Relaxed structures: P-3m1 SiTe2(0001) on Pmc21 AlInN2(100) [wurtzite (11-20)]

10 cells of SiTe2(0001) on 4 of AlInN2(100), with [1-210] along [01-1]; the film is strained by +4.8% and −4.9% in the plane and +0.6% along its normal. The learned potential PET-MAD placed the film on the substrate, for up to three pairs of terminations. DFT then relaxed up to 6 Å on each side of the interface, with the rest of the substrate held and the rest of the film rigid, and the same atoms of each slab alone.

The interface (48 Al, 48 In, 96 N, 20 Si and 40 Te atoms), relaxed in r2SCAN+rVV10:
252
Lattice="5.3682 5.7621 0 -10.7364 11.5243 0 0 0 44.8" pbc="T T F"
N 1.823 2.096 7.02
N -0.86 3.668 7.019
N -3.545 7.858 7.02
N 1.823 7.858 7.02
N -6.229 9.431 7.019
N -0.86 9.431 7.019
N -3.545 13.62 7.02
N -6.229 15.193 7.019
Al 0.074 2.176 7.334
Al -2.609 3.588 7.334
Al 2.759 3.588 7.334
Al -5.294 7.938 7.334
Al 0.074 7.938 7.334
Al -7.977 9.351 7.334
Al -2.609 9.351 7.334
Al -5.294 13.7 7.334
In -0.026 4.79 8.605
In -2.71 6.738 8.604
In 2.658 6.738 8.604
In -5.394 10.552 8.605
In -0.026 10.552 8.605
In -8.078 12.5 8.604
In -2.71 12.5 8.604
In -5.394 16.314 8.605
N -0.536 1.093 8.726
N -3.219 4.671 8.727
N 2.149 4.671 8.727
N -5.904 6.856 8.726
N -0.536 6.856 8.726
N -8.587 10.434 8.727
N -3.219 10.434 8.727
N -5.904 12.618 8.726
N 1.902 2.084 10.315
N -0.781 3.679 10.314
N -3.467 7.846 10.315
N 1.902 7.846 10.315
N -6.149 9.441 10.314
N -0.781 9.441 10.314
N -3.467 13.608 10.315
N -6.149 15.203 10.314
Al 0.015 1.969 10.363
Al -2.668 3.794 10.363
Al 2.7 3.794 10.363
Al -5.353 7.731 10.363
Al 0.015 7.731 10.363
Al -8.036 9.556 10.363
Al -2.668 9.556 10.363
Al -5.353 13.493 10.363
N -0.499 1.093 11.976
N -3.183 4.669 11.976
In 0.004 4.749 11.976
N 2.185 4.669 11.976
In -2.68 6.776 11.976
In 2.688 6.776 11.976
N -5.867 6.855 11.976
N -0.499 6.855 11.976
N -8.551 10.431 11.976
N -3.183 10.431 11.976
In -5.364 10.511 11.976
In 0.004 10.511 11.976
In -8.048 12.538 11.976
In -2.68 12.538 11.976
N -5.867 12.617 11.976
In -5.364 16.273 11.976
Al 0.011 1.957 13.62
N 1.888 2.109 13.62
N -0.796 3.653 13.62
Al -2.673 3.805 13.62
Al 2.695 3.805 13.62
Al -5.357 7.719 13.62
Al 0.011 7.719 13.62
N -3.48 7.871 13.62
N 1.888 7.871 13.62
N -6.165 9.415 13.62
N -0.796 9.415 13.62
Al -8.041 9.568 13.62
Al -2.673 9.568 13.62
Al -5.357 13.481 13.62
N -3.481 13.634 13.62
N -6.165 15.177 13.62
N -0.499 1.093 15.264
N -3.183 4.669 15.264
In 0.004 4.749 15.264
N 2.185 4.669 15.264
In -2.68 6.776 15.264
In 2.688 6.776 15.264
N -5.867 6.855 15.264
N -0.499 6.855 15.264
N -8.551 10.431 15.264
N -3.183 10.431 15.264
In -5.364 10.511 15.264
In 0.004 10.511 15.264
In -8.048 12.538 15.264
In -2.68 12.538 15.264
N -5.867 12.617 15.264
In -5.364 16.273 15.264
Al 0.011 1.957 16.908
N 1.888 2.109 16.908
N -0.796 3.653 16.908
Al -2.673 3.805 16.908
Al 2.695 3.805 16.908
Al -5.357 7.719 16.908
Al 0.011 7.719 16.908
N -3.48 7.871 16.908
N 1.888 7.871 16.908
N -6.165 9.415 16.908
N -0.796 9.415 16.908
Al -8.041 9.568 16.908
Al -2.673 9.568 16.908
Al -5.357 13.481 16.908
N -3.481 13.634 16.908
N -6.165 15.177 16.908
N -0.499 1.093 18.552
N -3.183 4.669 18.552
In 0.004 4.749 18.552
N 2.185 4.669 18.552
In -2.68 6.776 18.552
In 2.688 6.776 18.552
N -5.867 6.855 18.552
N -0.499 6.855 18.552
N -8.551 10.431 18.552
N -3.183 10.431 18.552
In -5.364 10.511 18.552
In 0.004 10.511 18.552
In -8.048 12.538 18.552
In -2.68 12.538 18.552
N -5.867 12.617 18.552
In -5.364 16.273 18.552
Al 0.011 1.957 20.196
N 1.888 2.109 20.196
N -0.796 3.653 20.196
Al -2.673 3.805 20.196
Al 2.695 3.805 20.196
Al -5.357 7.719 20.196
Al 0.011 7.719 20.196
N -3.48 7.871 20.196
N 1.888 7.871 20.196
N -6.165 9.415 20.196
N -0.796 9.415 20.196
Al -8.041 9.568 20.196
Al -2.673 9.568 20.196
Al -5.357 13.481 20.196
N -3.481 13.634 20.196
N -6.165 15.177 20.196
N -0.52 1.1 21.815
N -3.19 4.664 21.828
N 2.165 4.671 21.813
N -5.878 6.845 21.809
N -0.507 6.849 21.824
N -8.569 10.439 21.808
N -3.193 10.435 21.807
In -5.374 10.515 21.834
N -5.883 12.613 21.803
In -0.019 4.733 21.87
In -2.691 6.777 21.858
In 2.663 6.779 21.86
In -0.005 10.502 21.858
In -8.062 12.54 21.85
In -2.693 12.537 21.851
In -5.384 16.283 21.859
Al -0.011 1.923 23.49
N 1.862 2.12 23.513
Al -2.714 3.815 23.506
Al 2.669 3.818 23.475
Al -5.388 7.709 23.461
Al -0.029 7.692 23.5
N -3.513 7.902 23.509
N -6.204 9.401 23.489
N -0.825 9.395 23.526
Al -8.085 9.579 23.46
Al -2.699 9.597 23.473
Al -5.401 13.482 23.455
N -3.521 13.647 23.497
N -6.193 15.176 23.507
N -0.833 3.626 23.553
N 1.854 7.87 23.555
N -0.516 0.984 25.015
N 2.117 4.723 25.003
N -3.316 4.751 25.012
N -5.943 6.826 24.999
N -0.638 6.761 25.012
N -8.642 10.459 25.006
N -3.247 10.534 24.986
In -5.331 10.565 25.015
N -5.986 12.565 24.964
In 0.042 4.775 25.116
In 2.772 6.701 25.081
In -2.728 6.762 25.117
In -0.037 10.569 25.109
In -8.065 12.48 25.095
In -2.67 12.552 25.104
In -5.366 16.231 25.169
Te -2.701 14.237 27.637
Te -4.262 7.796 27.707
Te -6.452 14.94 27.715
Te -1.587 10.566 27.812
Te -5.386 11.302 27.872
Te -3.247 4.327 28.04
Te -0.505 7.293 28.028
Te -9.14 12.138 27.972
Te 0.295 3.829 28.122
Te 3.009 6.807 28.149
Si -4.74 13.556 29.246
Si -6.463 7.06 29.255
Si -3.783 9.925 29.435
Si 4.743 5.339 29.513
Si -7.474 10.697 29.465
Si -2.724 6.537 29.564
Si -0.034 9.401 29.661
Si 1.962 2.462 29.821
Si -1.749 3.115 29.831
Si 0.95 5.995 29.811
Te -5.948 9.133 30.932
Te -3.193 12.109 30.907
Te -4.234 15.554 30.986
Te -4.878 5.857 31.096
Te -6.836 12.722 31.066
Te 2.693 4.603 31.22
Te -2.207 8.678 31.163
Te -0.061 1.678 31.299
Te -1.168 5.249 31.364
Te 1.528 8.088 31.424
Te 0.59 3.825 34.685
Te -3.168 4.401 34.685
Te 3.274 6.706 34.685
Te -0.484 7.282 34.685
Te -4.241 7.859 34.685
Te -1.557 10.74 34.685
Te -5.315 11.316 34.685
Te -9.073 11.892 34.685
Te -2.631 14.197 34.685
Te -6.389 14.773 34.685
Si 2.236 2.47 36.315
Si -1.521 3.046 36.315
Si 4.92 5.351 36.315
Si 1.163 5.927 36.315
Si -2.595 6.503 36.315
Si -6.353 7.08 36.315
Si 0.089 9.384 36.315
Si -3.669 9.961 36.315
Si -7.426 10.537 36.315
Si -4.742 13.418 36.315
Te 0.119 1.69 37.935
Te 2.804 4.571 37.935
Te -0.954 5.147 37.935
Te -4.712 5.723 37.935
Te 1.73 8.028 37.935
Te -2.028 8.604 37.935
Te -5.786 9.18 37.935
Te -3.101 12.062 37.935
Te -6.859 12.638 37.935
Te -4.175 15.519 37.935

The strained slab of P-3m1 SiTe2(0001) alone (20 Si and 40 Te atoms), relaxed in r2SCAN+rVV10:
60
Lattice="5.3682 5.7621 0 -10.7364 11.5243 0 0 0 23.04" pbc="T T F"
Te 0.467 3.865 6.561
Te -3.29 4.441 6.56
Te 3.151 6.746 6.56
Te -0.606 7.322 6.561
Te -4.364 7.898 6.56
Te -1.68 10.779 6.561
Te -5.438 11.355 6.56
Te -9.195 11.931 6.561
Te -2.754 14.236 6.561
Te -6.511 14.813 6.56
Si 2.114 2.524 8.171
Si -1.644 3.1 8.171
Si 4.798 5.405 8.171
Si 1.041 5.981 8.171
Si -2.717 6.557 8.171
Si -6.475 7.133 8.171
Si -0.033 9.438 8.171
Si -3.791 10.014 8.171
Si -7.548 10.591 8.171
Si -4.865 13.472 8.171
Te 0.001 1.754 9.779
Te 2.686 4.635 9.78
Te -1.072 5.211 9.779
Te -4.83 5.787 9.78
Te 1.612 8.092 9.78
Te -2.146 8.668 9.779
Te -5.904 9.245 9.78
Te -3.22 12.126 9.779
Te -6.977 12.702 9.78
Te -4.293 15.583 9.779
Te 0.584 3.836 13.19
Te -3.174 4.412 13.19
Te 3.268 6.717 13.19
Te -0.49 7.293 13.19
Te -4.248 7.869 13.19
Te -1.564 10.75 13.19
Te -5.322 11.327 13.19
Te -9.079 11.903 13.19
Te -2.637 14.208 13.19
Te -6.395 14.784 13.19
Si 2.23 2.481 14.819
Si -1.528 3.057 14.819
Si 4.914 5.362 14.819
Si 1.156 5.938 14.819
Si -2.602 6.514 14.819
Si -6.359 7.09 14.819
Si 0.082 9.395 14.819
Si -3.675 9.971 14.819
Si -7.433 10.547 14.819
Si -4.749 13.429 14.819
Te 0.113 1.7 16.439
Te 2.797 4.581 16.439
Te -0.961 5.158 16.439
Te -4.719 5.734 16.439
Te 1.723 8.039 16.439
Te -2.034 8.615 16.439
Te -5.792 9.191 16.439
Te -3.108 12.072 16.439
Te -6.866 12.648 16.439
Te -4.182 15.53 16.439

The interface (48 Al, 48 In, 96 N, 20 Si and 40 Te atoms), relaxed in r2SCAN+rVV10:
252
Lattice="5.3682 5.7621 0 -10.7364 11.5243 0 0 0 44.8" pbc="T T F"
N -0.557 1.071 6.995
N -3.243 4.695 6.998
N 2.125 4.695 6.998
In 0.07 4.851 7.035
In -2.613 6.677 7.037
In 2.756 6.677 7.037
N -5.925 6.833 6.995
N -0.557 6.833 6.995
N -8.611 10.457 6.998
N -3.243 10.457 6.998
In -5.298 10.613 7.035
In 0.07 10.613 7.035
In -7.981 12.439 7.037
In -2.613 12.439 7.037
N -5.925 12.595 6.995
In -5.298 16.375 7.035
N 1.869 2.113 8.541
N -0.814 3.653 8.54
N -3.499 7.875 8.541
N 1.87 7.875 8.541
N -6.182 9.415 8.54
N -0.814 9.415 8.54
N -3.499 13.637 8.541
N -6.182 15.177 8.54
Al -0.011 1.952 8.557
Al -2.695 3.813 8.557
Al 2.673 3.814 8.557
Al -5.379 7.714 8.557
Al -0.011 7.714 8.557
Al -8.063 9.576 8.557
Al -2.695 9.576 8.557
Al -5.379 13.476 8.557
N -0.51 1.095 10.223
N -3.193 4.669 10.225
N 2.175 4.669 10.225
In -0.009 4.753 10.221
In -2.693 6.772 10.22
In 2.675 6.772 10.22
N -5.878 6.857 10.223
N -0.51 6.857 10.223
N -8.561 10.431 10.225
N -3.193 10.431 10.225
In -5.377 10.515 10.221
In -0.009 10.515 10.221
In -8.062 12.534 10.22
In -2.693 12.534 10.22
N -5.878 12.619 10.223
In -5.377 16.277 10.221
Al 0.011 1.957 11.856
N 1.888 2.109 11.856
N -0.796 3.653 11.856
Al -2.673 3.805 11.856
Al 2.695 3.805 11.856
Al -5.357 7.719 11.856
Al 0.011 7.719 11.856
N -3.48 7.871 11.856
N 1.888 7.871 11.856
N -6.165 9.415 11.856
N -0.796 9.415 11.856
Al -8.041 9.568 11.856
Al -2.673 9.568 11.856
Al -5.357 13.481 11.856
N -3.481 13.634 11.856
N -6.165 15.177 11.856
N -0.499 1.093 13.5
N -3.183 4.669 13.5
In 0.004 4.749 13.5
N 2.185 4.669 13.5
In -2.68 6.776 13.5
In 2.688 6.776 13.5
N -5.867 6.855 13.5
N -0.499 6.855 13.5
N -8.551 10.431 13.5
N -3.183 10.431 13.5
In -5.364 10.511 13.5
In 0.004 10.511 13.5
In -8.048 12.538 13.5
In -2.68 12.538 13.5
N -5.867 12.617 13.5
In -5.364 16.273 13.5
Al 0.011 1.957 15.144
N 1.888 2.109 15.144
N -0.796 3.653 15.144
Al -2.673 3.805 15.144
Al 2.695 3.805 15.144
Al -5.357 7.719 15.144
Al 0.011 7.719 15.144
N -3.48 7.871 15.144
N 1.888 7.871 15.144
N -6.165 9.415 15.144
N -0.796 9.415 15.144
Al -8.041 9.568 15.144
Al -2.673 9.568 15.144
Al -5.357 13.481 15.144
N -3.481 13.634 15.144
N -6.165 15.177 15.144
N -0.499 1.093 16.788
N -3.183 4.669 16.788
In 0.004 4.749 16.788
N 2.185 4.669 16.788
In -2.68 6.776 16.788
In 2.688 6.776 16.788
N -5.867 6.855 16.788
N -0.499 6.855 16.788
N -8.551 10.431 16.788
N -3.183 10.431 16.788
In -5.364 10.511 16.788
In 0.004 10.511 16.788
In -8.048 12.538 16.788
In -2.68 12.538 16.788
N -5.867 12.617 16.788
In -5.364 16.273 16.788
Al 0.011 1.957 18.432
N 1.888 2.109 18.432
N -0.796 3.653 18.432
Al -2.673 3.805 18.432
Al 2.695 3.805 18.432
Al -5.357 7.719 18.432
Al 0.011 7.719 18.432
N -3.48 7.871 18.432
N 1.888 7.871 18.432
N -6.165 9.415 18.432
N -0.796 9.415 18.432
Al -8.041 9.568 18.432
Al -2.673 9.568 18.432
Al -5.357 13.481 18.432
N -3.481 13.634 18.432
N -6.165 15.177 18.432
N -0.499 1.093 20.076
N -3.183 4.669 20.076
In 0.004 4.749 20.076
N 2.185 4.669 20.076
In -2.68 6.776 20.076
In 2.688 6.776 20.076
N -5.867 6.855 20.076
N -0.499 6.855 20.076
N -8.551 10.431 20.076
N -3.183 10.431 20.076
In -5.364 10.511 20.076
In 0.004 10.511 20.076
In -8.048 12.538 20.076
In -2.68 12.538 20.076
N -5.867 12.617 20.076
In -5.364 16.273 20.076
Al 0.006 1.968 21.694
N 1.889 2.109 21.735
N -0.789 3.668 21.728
Al -2.675 3.797 21.695
Al 2.708 3.807 21.698
Al -5.364 7.725 21.71
Al 0.015 7.736 21.692
N 1.903 7.848 21.738
N -3.475 7.855 21.737
N -6.152 9.433 21.735
N -0.789 9.436 21.737
Al -8.031 9.542 21.695
Al -2.676 9.561 21.707
Al -5.341 13.482 21.694
N -3.462 13.603 21.747
N -6.151 15.185 21.73
N -0.495 1.072 23.327
N -3.215 4.681 23.303
N 2.163 4.682 23.321
N -5.92 6.845 23.339
N -0.522 6.863 23.326
N -8.577 10.425 23.322
In -8.045 12.489 23.342
N -5.895 12.589 23.301
In -0.007 4.796 23.397
In -2.706 6.746 23.429
In 2.685 6.774 23.45
N -3.221 10.424 23.36
In -0.026 10.544 23.442
In -5.371 16.268 23.425
In -5.397 10.494 23.473
In -2.731 12.515 23.488
Al 0.083 7.917 24.744
Al 0.024 2.073 24.806
Al -2.62 3.724 24.802
Al -5.345 7.819 24.846
Al -8.014 9.398 24.8
Al -2.635 9.358 24.789
Al -5.4 13.584 24.816
Al 2.721 3.769 24.851
N 1.877 2.096 25.044
N -0.811 3.652 24.953
N -3.55 7.822 25.034
N 1.859 7.919 25.018
N -6.238 9.37 25.044
N -0.86 9.416 25.032
N -6.233 15.187 25.01
N -3.61 13.648 25.063
Te -7.779 12.528 26.556
Te -2.365 5.331 27.116
Te 1.683 4.768 27.193
Te -0.882 1.648 27.398
Te -0.785 11.911 27.425
Te -5.013 15.653 27.45
Te 0.4 7.905 27.765
Te -3.201 9.072 27.847
Te -6.839 9.847 28.184
Te -4.453 12.527 28.261
Si 3.72 5.266 28.703
Si -4.018 6.634 28.718
Si 1.333 2.552 28.844
Si -2.612 3.274 28.76
Si -1.022 9.468 29.502
Si -8.94 10.404 29.512
Si -1.977 13.145 29.504
Si -4.631 10.259 29.794
Si 0.313 6.463 29.919
Te -0.315 4.036 30.368
Te -4.029 4.611 30.515
Si -5.476 13.34 30.457
Te -7.344 15.002 30.617
Te 2.712 6.886 30.672
Te -9.736 12.325 30.839
Te -5.035 7.871 30.907
Te -2.331 11.036 31.116
Te -1.426 7.599 31.273
Te -3.447 14.53 31.479
Te -6.062 11.344 31.77
Te -0.784 2.025 34.697
Te 1.9 4.907 34.697
Te -1.858 5.483 34.697
Te -5.616 6.059 34.697
Te 0.826 8.364 34.697
Te -2.931 8.94 34.697
Te -6.689 9.516 34.697
Te -4.005 12.397 34.697
Te -7.763 12.973 34.697
Te -5.079 15.854 34.697
Si 1.327 2.805 36.326
Si -2.43 3.381 36.326
Si 4.011 5.686 36.326
Si 0.254 6.262 36.326
Si -3.504 6.838 36.326
Si -0.82 9.719 36.326
Si -4.578 10.295 36.326
Si -8.335 10.871 36.326
Si -1.894 13.176 36.326
Si -5.651 13.752 36.326
Te -0.314 4.161 37.946
Te -4.071 4.737 37.946
Te 2.371 7.042 37.946
Te -1.387 7.618 37.946
Te -5.145 8.194 37.946
Te -2.461 11.075 37.946
Te -6.218 11.652 37.946
Te -9.976 12.228 37.946
Te -3.534 14.533 37.946
Te -7.292 15.109 37.946
